Relaxed structures from a DFT study of these cases:
- the reaction Ni* + Cl* + CH4(g) → Ni(CH3)* + HCl(g) at the added Ni atom (originally bonded to 4 Cl) on NiCl2(10-14) with one added NiCl2 unit
- the reaction Ni(CH3)* + Cl* → NiCl(CH3)(g) at the added Ni atom (originally bonded to 4 Cl) on NiCl2(10-14) with one added NiCl2 unit
- the reaction Ni* + 2 Cl* → NiCl2(g) at the added Ni atom (originally bonded to 4 Cl) on NiCl2(10-14) with one added NiCl2 unit
- the reaction Ni* + 2 Cl* + CH4(g) → NiCl(CH3)(g) + HCl(g) at the added Ni atom (originally bonded to 4 Cl) on NiCl2(10-14) with one added NiCl2 unit
- the etch reaction NiCl2(s) + CH4(g) → NiCl(CH3)(g) + HCl(g) of bulk NiCl2 (R-3m)
- the added Ni atom (originally bonded to 4 Cl) carrying 1 CH3 (the surface has 1 Cl fewer) on NiCl2(10-14) with one added NiCl2 unit

They can include metastable forms and reference structures, such as a clean host or a free molecule. Learned potentials proposed many of the starting structures, and made any amorphous part.

A slab (CCl49H3Ni25, net moment 50 μB), relaxed in r2SCAN+rVV10 with the first 18 atoms held:
78
Lattice="12.4831 0 0 -4.6805 11.5724 0 0 0 30" pbc="T T F"
Cl 9.55 1.821 6
Cl 6.689 3.749 6
Cl 3.828 5.678 6
Cl 0.968 7.607 6
Cl -1.893 9.536 6
Cl 7.73 11.464 6
Cl 4.924 1.132 6.312
Cl 2.064 3.06 6.312
Cl -0.797 4.989 6.312
Cl 8.825 6.918 6.312
Cl 5.965 8.847 6.312
Cl 3.104 10.775 6.312
Ni 7.295 1.563 6.384
Ni 4.435 3.492 6.384
Ni 1.574 5.42 6.384
Ni -1.287 7.349 6.384
Ni 8.336 9.278 6.384
Ni 5.475 11.207 6.384
Ni 4.866 1.046 8.716
Cl 7.227 1.459 8.703
Ni 2.003 2.973 8.718
Cl 4.366 3.385 8.699
Ni -0.857 4.902 8.728
Cl 1.503 5.312 8.7
Ni 8.766 6.829 8.719
Cl -1.36 7.242 8.7
Ni 5.906 8.76 8.717
Cl 8.262 9.172 8.699
Cl 0.695 10.289 8.749
Ni 3.046 10.691 8.717
Cl 5.403 11.105 8.703
Cl 2.512 0.645 8.757
Cl -0.351 2.574 8.777
Cl 9.278 4.498 8.779
Cl 6.416 6.426 8.761
Cl 3.556 8.359 8.75
Ni 2.476 0.583 11.147
Cl 4.825 0.979 11.104
Cl 1.983 2.912 11.101
Cl -0.885 4.858 11.12
Ni 6.373 6.371 11.149
Cl 8.717 6.786 11.103
Ni 3.509 8.29 11.135
Cl 5.859 8.699 11.105
Ni 0.648 10.22 11.133
Cl 2.999 10.62 11.105
Cl 0.114 0.172 11.211
Ni -0.373 2.525 11.173
Cl 6.878 4.026 11.217
Ni 9.242 4.458 11.175
Cl 4.019 5.948 11.173
Cl 1.15 7.88 11.164
Cl -1.716 9.814 11.172
Cl 9.761 2.136 11.302
Ni 0.097 0.115 13.54
Ni 6.83 3.983 13.544
Ni 3.949 5.865 13.495
Ni 1.085 7.785 13.485
Cl 3.459 8.213 13.533
Ni -1.767 9.719 13.493
Cl 0.592 10.147 13.531
Cl 2.456 0.512 13.561
Cl -0.317 2.456 13.555
Cl 9.158 4.483 13.559
Cl 6.314 6.325 13.562
Ni 9.797 2.191 13.717
Cl 7.433 1.707 13.892
Cl 4.589 3.691 13.93
Cl 1.698 5.602 13.878
Cl -1.168 7.534 13.88
Cl 8.461 9.5 13.933
Cl 5.562 11.383 13.869
H 2.576 10.078 15.396
Ni 8.728 0.552 15.713
Cl 9.964 2.409 16.065
C 3.034 10.583 16.243
H 3.697 9.88 16.759
H 2.246 10.898 16.935

A slab (CCl49H3Ni25, net moment 50 μB), relaxed in r2SCAN+rVV10 with the first 18 atoms held:
78
Lattice="12.4831 0 0 -4.6805 11.5724 0 0 0 30" pbc="T T F"
Cl 9.55 1.821 6
Cl 6.689 3.749 6
Cl 3.828 5.678 6
Cl 0.968 7.607 6
Cl -1.893 9.536 6
Cl 7.73 11.464 6
Cl 4.924 1.132 6.312
Cl 2.064 3.06 6.312
Cl -0.797 4.989 6.312
Cl 8.825 6.918 6.312
Cl 5.965 8.847 6.312
Cl 3.104 10.775 6.312
Ni 7.295 1.563 6.384
Ni 4.435 3.492 6.384
Ni 1.574 5.42 6.384
Ni -1.287 7.349 6.384
Ni 8.336 9.278 6.384
Ni 5.475 11.207 6.384
Ni 4.866 1.045 8.718
Cl 7.226 1.458 8.703
Ni 2.004 2.972 8.719
Cl 4.366 3.384 8.7
Ni -0.855 4.903 8.728
Cl 1.504 5.314 8.701
Ni 8.767 6.83 8.718
Cl -1.358 7.244 8.7
Cl 3.555 8.358 8.748
Ni 5.906 8.761 8.716
Cl 8.263 9.174 8.699
Ni 3.046 10.69 8.717
Cl 5.404 11.103 8.703
Cl 2.512 0.642 8.76
Cl -0.349 2.576 8.776
Cl 9.28 4.5 8.776
Cl 6.415 6.429 8.757
Cl 0.693 10.288 8.751
Ni 2.476 0.583 11.15
Cl 4.826 0.977 11.107
Cl 1.981 2.911 11.103
Cl -0.885 4.859 11.12
Ni 6.373 6.372 11.146
Cl 8.717 6.788 11.101
Ni 3.508 8.289 11.132
Cl 5.859 8.698 11.104
Ni 0.647 10.219 11.137
Cl 2.999 10.619 11.104
Cl 0.114 0.171 11.213
Ni -0.373 2.525 11.173
Cl 6.878 4.028 11.209
Ni 9.243 4.459 11.171
Cl 4.019 5.947 11.171
Cl 1.149 7.879 11.164
Cl -1.717 9.814 11.177
Cl 9.764 2.136 11.297
Ni 0.091 0.113 13.543
Ni 6.831 3.988 13.537
Ni 3.948 5.861 13.491
Ni 1.086 7.784 13.486
Cl 3.461 8.208 13.529
Ni -1.767 9.718 13.497
Cl 0.597 10.144 13.536
Cl 2.452 0.51 13.565
Cl -0.32 2.456 13.558
Cl 9.157 4.484 13.553
Cl 6.314 6.324 13.56
Ni 9.797 2.188 13.713
Cl 7.424 1.706 13.859
Cl 4.593 3.689 13.93
Cl 1.697 5.601 13.878
Cl -1.167 7.532 13.881
Cl 8.459 9.5 13.935
Cl 5.556 11.387 13.88
H 2.719 9.97 15.427
Ni 8.663 0.588 15.703
Cl 9.934 2.419 16.061
C 2.918 10.657 16.246
H 1.966 11.021 16.645
H 3.451 10.12 17.038

A slab (CCl49H3Ni25, net moment 50 μB), relaxed in r2SCAN+rVV10 with the first 18 atoms held:
78
Lattice="12.4831 0 0 -4.6805 11.5724 0 0 0 30" pbc="T T F"
Cl 9.55 1.821 6
Cl 6.689 3.749 6
Cl 3.828 5.678 6
Cl 0.968 7.607 6
Cl -1.893 9.536 6
Cl 7.73 11.464 6
Cl 4.924 1.132 6.312
Cl 2.064 3.06 6.312
Cl -0.797 4.989 6.312
Cl 8.825 6.918 6.312
Cl 5.965 8.847 6.312
Cl 3.104 10.775 6.312
Ni 7.295 1.563 6.384
Ni 4.435 3.492 6.384
Ni 1.574 5.42 6.384
Ni -1.287 7.349 6.384
Ni 8.336 9.278 6.384
Ni 5.475 11.207 6.384
Ni 4.865 1.043 8.714
Cl 7.225 1.455 8.702
Ni 2.003 2.972 8.72
Cl 4.362 3.384 8.7
Ni -0.856 4.902 8.729
Cl 1.503 5.314 8.702
Ni 8.765 6.828 8.719
Cl -1.36 7.242 8.702
Ni 5.905 8.759 8.717
Cl 8.261 9.171 8.7
Cl 0.695 10.284 8.748
Ni 3.045 10.687 8.715
Cl 5.402 11.1 8.702
Cl 2.515 0.642 8.75
Cl -0.345 2.577 8.767
Cl 9.28 4.5 8.769
Cl 6.413 6.429 8.754
Cl 3.556 8.356 8.754
Ni 2.475 0.575 11.14
Cl 4.822 0.972 11.101
Cl 1.972 2.903 11.108
Cl -0.894 4.846 11.125
Ni 6.369 6.37 11.144
Cl 8.714 6.774 11.106
Ni 3.509 8.293 11.143
Cl 5.859 8.693 11.107
Ni 0.648 10.215 11.135
Cl 2.997 10.616 11.102
Cl 0.122 0.162 11.165
Cl 9.76 2.122 11.24
Ni -0.383 2.512 11.165
Cl 6.862 4.032 11.173
Ni 9.234 4.442 11.164
Cl 4.011 5.954 11.179
Cl 1.153 7.877 11.168
Cl -1.71 9.806 11.164
Ni 0.064 0.061 13.478
Ni 6.794 3.95 13.496
Ni 3.942 5.859 13.498
Ni 1.079 7.777 13.486
Ni -1.776 9.706 13.484
Cl 0.596 10.138 13.542
Cl 2.435 0.486 13.553
Cl 7.343 1.641 13.646
Cl -0.377 2.4 13.562
Cl 9.124 4.405 13.554
Cl 6.305 6.3 13.561
Cl 3.448 8.223 13.561
Ni 9.74 2.093 13.655
Cl 5.549 11.287 13.708
Cl 4.564 3.673 13.904
Cl 1.693 5.595 13.881
Cl -1.173 7.522 13.867
Cl 8.451 9.455 13.878
Ni 8.424 0.317 15.34
Cl 9.661 2.095 15.99
H 2.099 10.214 16.191
C 2.489 11.153 16.597
H 6.341 0.27 16.765
H 2.999 10.952 17.542

A slab (CCl49H3Ni25, net moment 48 μB), relaxed in r2SCAN+rVV10 with the first 18 atoms held:
78
Lattice="12.4831 0 0 -4.6805 11.5724 0 0 0 30" pbc="T T F"
Cl 9.55 1.821 6
Cl 6.689 3.749 6
Cl 3.828 5.678 6
Cl 0.968 7.607 6
Cl -1.893 9.536 6
Cl 7.73 11.464 6
Cl 4.924 1.132 6.312
Cl 2.064 3.06 6.312
Cl -0.797 4.989 6.312
Cl 8.825 6.918 6.312
Cl 5.965 8.847 6.312
Cl 3.104 10.775 6.312
Ni 7.295 1.563 6.384
Ni 4.435 3.492 6.384
Ni 1.574 5.42 6.384
Ni -1.287 7.349 6.384
Ni 8.336 9.278 6.384
Ni 5.475 11.207 6.384
Ni 4.856 1.046 8.719
Cl 7.216 1.469 8.695
Ni 1.996 2.972 8.73
Cl 4.349 3.392 8.702
Ni -0.85 4.9 8.732
Cl 1.501 5.315 8.71
Ni 8.781 6.832 8.721
Cl -1.344 7.24 8.708
Ni 5.916 8.762 8.698
Cl 8.285 9.172 8.695
Ni 3.043 10.7 8.71
Cl 5.41 11.108 8.692
Cl 2.501 0.64 8.781
Cl -0.353 2.565 8.778
Cl 9.286 4.499 8.77
Cl 6.429 6.428 8.76
Cl 3.55 8.366 8.754
Cl 0.694 10.288 8.79
Cl 4.808 1.034 11.091
Cl 1.928 2.908 11.134
Cl -0.896 4.813 11.141
Ni 6.404 6.392 11.15
Cl 8.757 6.768 11.113
Ni 3.546 8.361 11.123
Cl 5.928 8.724 11.055
Cl 3.038 10.692 11.081
Cl 0.093 0.14 11.223
Ni 2.47 0.589 11.176
Cl 9.715 2.076 11.192
Ni -0.412 2.481 11.17
Cl 6.883 4.046 11.189
Ni 9.24 4.435 11.16
Ni 0.681 10.273 11.194
Cl 4.045 6.012 11.25
Cl -1.684 9.834 11.282
Cl 1.219 7.972 11.419
Ni 0.065 0.019 13.538
Ni 9.589 1.975 13.51
Ni 6.82 3.968 13.508
Cl 3.785 8.414 13.463
Cl 0.667 10.454 13.541
Cl 2.402 0.586 13.59
Cl -0.543 2.297 13.629
Cl 9.198 4.346 13.573
Ni 4.073 5.962 13.579
Cl 6.422 6.33 13.573
Ni -1.663 9.847 13.619
Cl 7.363 1.766 13.895
Cl 4.582 3.744 13.927
Cl 5.401 11.249 13.895
Ni 1.372 8.177 13.975
Cl 8.524 9.486 14
Cl 1.911 5.905 14.211
Cl -0.924 7.823 14.314
Ni 3.898 10.109 15.088
Cl 2.258 9.013 16.032
H 9.464 0.424 16.438
H 7.683 0.222 16.613
C 3.966 11.288 16.564
H 4.121 10.662 17.444

A slab (CCl49H3Ni25, net moment 48 μB), relaxed in r2SCAN+rVV10 with the first 18 atoms held:
78
Lattice="12.4831 0 0 -4.6805 11.5724 0 0 0 30" pbc="T T F"
Cl 9.55 1.821 6
Cl 6.689 3.749 6
Cl 3.828 5.678 6
Cl 0.968 7.607 6
Cl -1.893 9.536 6
Cl 7.73 11.464 6
Cl 4.924 1.132 6.312
Cl 2.064 3.06 6.312
Cl -0.797 4.989 6.312
Cl 8.825 6.918 6.312
Cl 5.965 8.847 6.312
Cl 3.104 10.775 6.312
Ni 7.295 1.563 6.384
Ni 4.435 3.492 6.384
Ni 1.574 5.42 6.384
Ni -1.287 7.349 6.384
Ni 8.336 9.278 6.384
Ni 5.475 11.207 6.384
Ni 4.858 1.038 8.732
Cl 7.213 1.449 8.703
Cl -0.327 2.576 8.731
Ni 2.017 2.971 8.725
Cl 4.374 3.382 8.704
Cl 9.269 4.528 8.734
Ni -0.849 4.907 8.707
Cl 1.513 5.316 8.699
Ni 8.767 6.845 8.713
Cl -1.357 7.253 8.699
Ni 5.901 8.754 8.718
Cl 8.256 9.176 8.703
Ni 3.034 10.678 8.717
Cl 5.395 11.092 8.705
Cl 2.519 0.643 8.788
Cl 6.415 6.419 8.771
Cl 3.551 8.345 8.764
Cl 0.683 10.28 8.766
Cl 9.724 2.164 11.036
Cl 4.821 0.968 11.138
Ni -0.372 2.502 11.109
Cl 1.978 2.914 11.115
Ni 9.247 4.472 11.116
Cl -0.891 4.861 11.081
Cl 8.718 6.783 11.109
Cl 5.856 8.681 11.109
Cl 2.979 10.605 11.104
Cl 0.138 0.166 11.237
Ni 2.458 0.579 11.208
Cl 4.03 5.932 11.206
Ni 6.379 6.363 11.158
Cl 1.152 7.864 11.187
Ni 3.506 8.279 11.152
Cl -1.715 9.809 11.207
Ni 0.634 10.208 11.162
Cl 6.887 4.003 11.255
Ni 9.756 2.086 13.349
Cl 5.416 11.308 13.43
Cl -0.445 2.479 13.459
Cl 9.199 4.396 13.549
Ni 3.979 5.844 13.523
Ni 1.083 7.763 13.504
Ni -1.812 9.708 13.524
Cl 2.397 0.487 13.634
Ni 6.898 3.998 13.585
Cl 6.349 6.315 13.58
Cl 3.462 8.199 13.568
Cl 0.593 10.122 13.576
Ni 12.443 0.09 13.705
Cl 1.729 5.574 13.902
Cl -1.168 7.511 13.891
Cl 8.427 9.431 13.903
Cl 4.684 3.662 13.984
Cl 7.668 1.637 14.353
Ni 9.653 0.945 15.392
Cl 11.667 0.414 16.006
H 9.513 3.1 16.517
C 9.379 2.079 16.879
H 8.346 1.894 17.177
H 10.086 1.847 17.671

A slab (CCl49H3Ni25, net moment 48 μB), relaxed in r2SCAN+rVV10 with the first 18 atoms held:
78
Lattice="12.4831 0 0 -4.6805 11.5724 0 0 0 30" pbc="T T F"
Cl 9.55 1.821 6
Cl 6.689 3.749 6
Cl 3.828 5.678 6
Cl 0.968 7.607 6
Cl -1.893 9.536 6
Cl 7.73 11.464 6
Cl 4.924 1.132 6.312
Cl 2.064 3.06 6.312
Cl -0.797 4.989 6.312
Cl 8.825 6.918 6.312
Cl 5.965 8.847 6.312
Cl 3.104 10.775 6.312
Ni 7.295 1.563 6.384
Ni 4.435 3.492 6.384
Ni 1.574 5.42 6.384
Ni -1.287 7.349 6.384
Ni 8.336 9.278 6.384
Ni 5.475 11.207 6.384
Cl 2.522 0.653 8.732
Ni 4.863 1.051 8.708
Cl 7.218 1.46 8.694
Ni 1.998 2.981 8.724
Cl 4.356 3.397 8.703
Ni -0.855 4.905 8.742
Cl 1.503 5.324 8.71
Ni 8.772 6.82 8.731
Cl -1.351 7.243 8.709
Ni 5.908 8.744 8.702
Cl 8.269 9.156 8.698
Ni 3.039 10.689 8.7
Cl 5.401 11.09 8.699
Cl -0.347 2.587 8.757
Cl 9.285 4.509 8.775
Cl 6.417 6.417 8.758
Cl 3.551 8.352 8.784
Cl 0.689 10.283 8.756
Cl 0.162 0.149 11.059
Ni 2.478 0.583 11.123
Cl 4.804 0.998 11.088
Cl 9.716 2.114 11.142
Cl 1.941 2.905 11.122
Cl 6.849 4.049 11.141
Cl 8.736 6.745 11.135
Cl 5.904 8.668 11.074
Cl 2.986 10.669 11.069
Ni -0.422 2.479 11.156
Ni 9.227 4.408 11.192
Cl -0.903 4.818 11.157
Ni 6.387 6.363 11.159
Ni 3.553 8.382 11.18
Cl -1.688 9.804 11.173
Ni 0.651 10.256 11.15
Cl 4.001 6.042 11.296
Cl 1.218 7.932 11.299
Cl 5.546 11.073 13.084
Ni 6.772 3.839 13.443
Ni -4.648 11.524 13.363
Cl 2.383 0.48 13.539
Cl 7.208 1.6 13.51
Ni -1.766 9.726 13.498
Ni 9.541 1.746 13.553
Cl -0.539 2.223 13.565
Cl 9.105 4.194 13.621
Ni 4.063 5.896 13.6
Cl 6.358 6.284 13.593
Ni 1.154 7.969 13.622
Cl 0.585 10.255 13.574
Cl 3.568 8.569 13.694
Cl 8.459 9.39 13.84
Cl 4.529 3.678 13.9
Cl -1.091 7.583 13.961
Cl 1.855 5.844 14.115
Ni 4.194 10.456 14.797
Cl 9.47 0.775 15.738
H 2.655 9.06 16.19
C 3.022 10.087 16.24
H 2.204 10.804 16.152
H 3.568 10.251 17.17

A slab (CCl49H3Ni25, net moment 48 μB), relaxed in r2SCAN+rVV10 with the first 18 atoms held:
78
Lattice="12.4831 0 0 -4.6805 11.5724 0 0 0 30" pbc="T T F"
Cl 9.55 1.821 6
Cl 6.689 3.749 6
Cl 3.828 5.678 6
Cl 0.968 7.607 6
Cl -1.893 9.536 6
Cl 7.73 11.464 6
Cl 4.924 1.132 6.312
Cl 2.064 3.06 6.312
Cl -0.797 4.989 6.312
Cl 8.825 6.918 6.312
Cl 5.965 8.847 6.312
Cl 3.104 10.775 6.312
Ni 7.295 1.563 6.384
Ni 4.435 3.492 6.384
Ni 1.574 5.42 6.384
Ni -1.287 7.349 6.384
Ni 8.336 9.278 6.384
Ni 5.475 11.207 6.384
Ni 4.858 1.038 8.731
Cl 7.215 1.447 8.702
Cl -0.326 2.576 8.73
Ni 2.017 2.97 8.725
Cl 4.374 3.383 8.704
Cl 9.27 4.528 8.733
Ni -0.85 4.906 8.709
Cl 1.511 5.316 8.699
Ni 8.766 6.844 8.716
Cl -1.359 7.253 8.698
Ni 5.901 8.752 8.72
Cl 8.256 9.175 8.702
Ni 3.035 10.677 8.718
Cl 5.396 11.089 8.704
Cl 2.519 0.642 8.788
Cl 6.416 6.419 8.772
Cl 3.551 8.344 8.765
Cl 0.683 10.279 8.764
Cl 9.723 2.165 11.039
Cl 4.824 0.967 11.136
Ni -0.371 2.503 11.11
Cl 1.981 2.915 11.116
Ni 9.247 4.472 11.117
Cl -0.891 4.86 11.083
Cl 8.72 6.782 11.112
Cl 5.858 8.681 11.112
Cl 2.979 10.607 11.106
Cl 0.139 0.169 11.241
Ni 2.46 0.582 11.209
Cl 4.032 5.932 11.21
Ni 6.381 6.365 11.161
Cl 1.153 7.866 11.189
Ni 3.508 8.28 11.155
Cl -1.712 9.812 11.21
Ni 0.636 10.209 11.162
Cl 6.888 4.006 11.26
Ni 9.758 2.085 13.351
Cl 5.42 11.31 13.434
Cl -0.444 2.483 13.461
Ni 3.98 5.846 13.526
Ni 1.086 7.765 13.507
Ni -1.81 9.713 13.528
Cl 2.4 0.493 13.636
Ni 6.898 4.004 13.589
Cl 9.198 4.394 13.552
Cl 6.35 6.318 13.586
Cl 3.463 8.201 13.572
Cl 0.594 10.124 13.578
Ni -0.034 0.095 13.707
Cl 1.731 5.576 13.907
Cl -1.166 7.516 13.894
Cl 8.43 9.436 13.905
Cl 4.687 3.664 13.99
Cl 7.677 1.635 14.368
Ni 9.662 0.954 15.397
Cl 11.679 0.419 16.005
H 9.723 3.101 16.535
C 9.42 2.109 16.874
H 8.355 2.073 17.106
H 10.035 1.776 17.706

A slab (CCl49H3Ni25, net moment 50 μB), relaxed in r2SCAN+rVV10 with the first 18 atoms held:
78
Lattice="12.4831 0 0 -4.6805 11.5724 0 0 0 30" pbc="T T F"
Cl 9.55 1.821 6
Cl 6.689 3.749 6
Cl 3.828 5.678 6
Cl 0.968 7.607 6
Cl -1.893 9.536 6
Cl 7.73 11.464 6
Cl 4.924 1.132 6.312
Cl 2.064 3.06 6.312
Cl -0.797 4.989 6.312
Cl 8.825 6.918 6.312
Cl 5.965 8.847 6.312
Cl 3.104 10.775 6.312
Ni 7.295 1.563 6.384
Ni 4.435 3.492 6.384
Ni 1.574 5.42 6.384
Ni -1.287 7.349 6.384
Ni 8.336 9.278 6.384
Ni 5.475 11.207 6.384
Ni 4.863 1.043 8.718
Cl 7.227 1.458 8.7
Ni 1.997 2.964 8.73
Cl 4.356 3.381 8.703
Ni -0.858 4.892 8.725
Cl 1.497 5.306 8.703
Cl 6.416 6.437 8.748
Ni 8.767 6.831 8.717
Cl -1.361 7.239 8.7
Cl 3.56 8.362 8.747
Ni 5.909 8.765 8.717
Cl 8.263 9.175 8.702
Cl 0.704 10.289 8.747
Ni 3.05 10.693 8.714
Cl 5.407 11.105 8.704
Cl 2.508 0.641 8.771
Cl -0.35 2.561 8.778
Cl 9.277 4.498 8.759
Cl 4.833 0.975 11.104
Cl 1.959 2.902 11.126
Cl 6.865 4.04 11.15
Ni 9.23 4.445 11.147
Cl -0.904 4.838 11.113
Ni 6.37 6.373 11.136
Cl 8.718 6.772 11.104
Ni 3.511 8.291 11.134
Cl 5.858 8.697 11.111
Cl -1.684 9.807 11.149
Ni 0.66 10.22 11.135
Cl 3.008 10.617 11.108
Ni 2.476 0.574 11.168
Cl 9.724 2.111 11.229
Ni -0.395 2.496 11.178
Cl 4.011 5.955 11.157
Cl 1.161 7.876 11.155
Cl 0.124 0.166 11.272
Ni 6.778 3.938 13.459
Ni 3.935 5.842 13.474
Ni 1.086 7.759 13.47
Ni -1.753 9.678 13.461
Cl 2.497 0.476 13.567
Ni 9.661 2.078 13.599
Cl -0.46 2.454 13.558
Cl 9.143 4.407 13.556
Cl 6.297 6.287 13.553
Cl 3.454 8.199 13.555
Cl 0.613 10.114 13.553
Ni 0.15 0.076 13.685
Cl 7.375 1.744 13.787
Cl 8.486 9.383 13.753
Cl 5.493 11.304 13.788
Cl 4.535 3.659 13.86
Cl 1.688 5.575 13.863
Cl -1.158 7.489 13.853
Ni 10.389 0.673 15.827
H 10.056 3.3 15.995
Cl 0.042 0.239 16.059
H 8.539 2.398 16.331
C 9.628 2.367 16.358
H 9.963 2.243 17.403
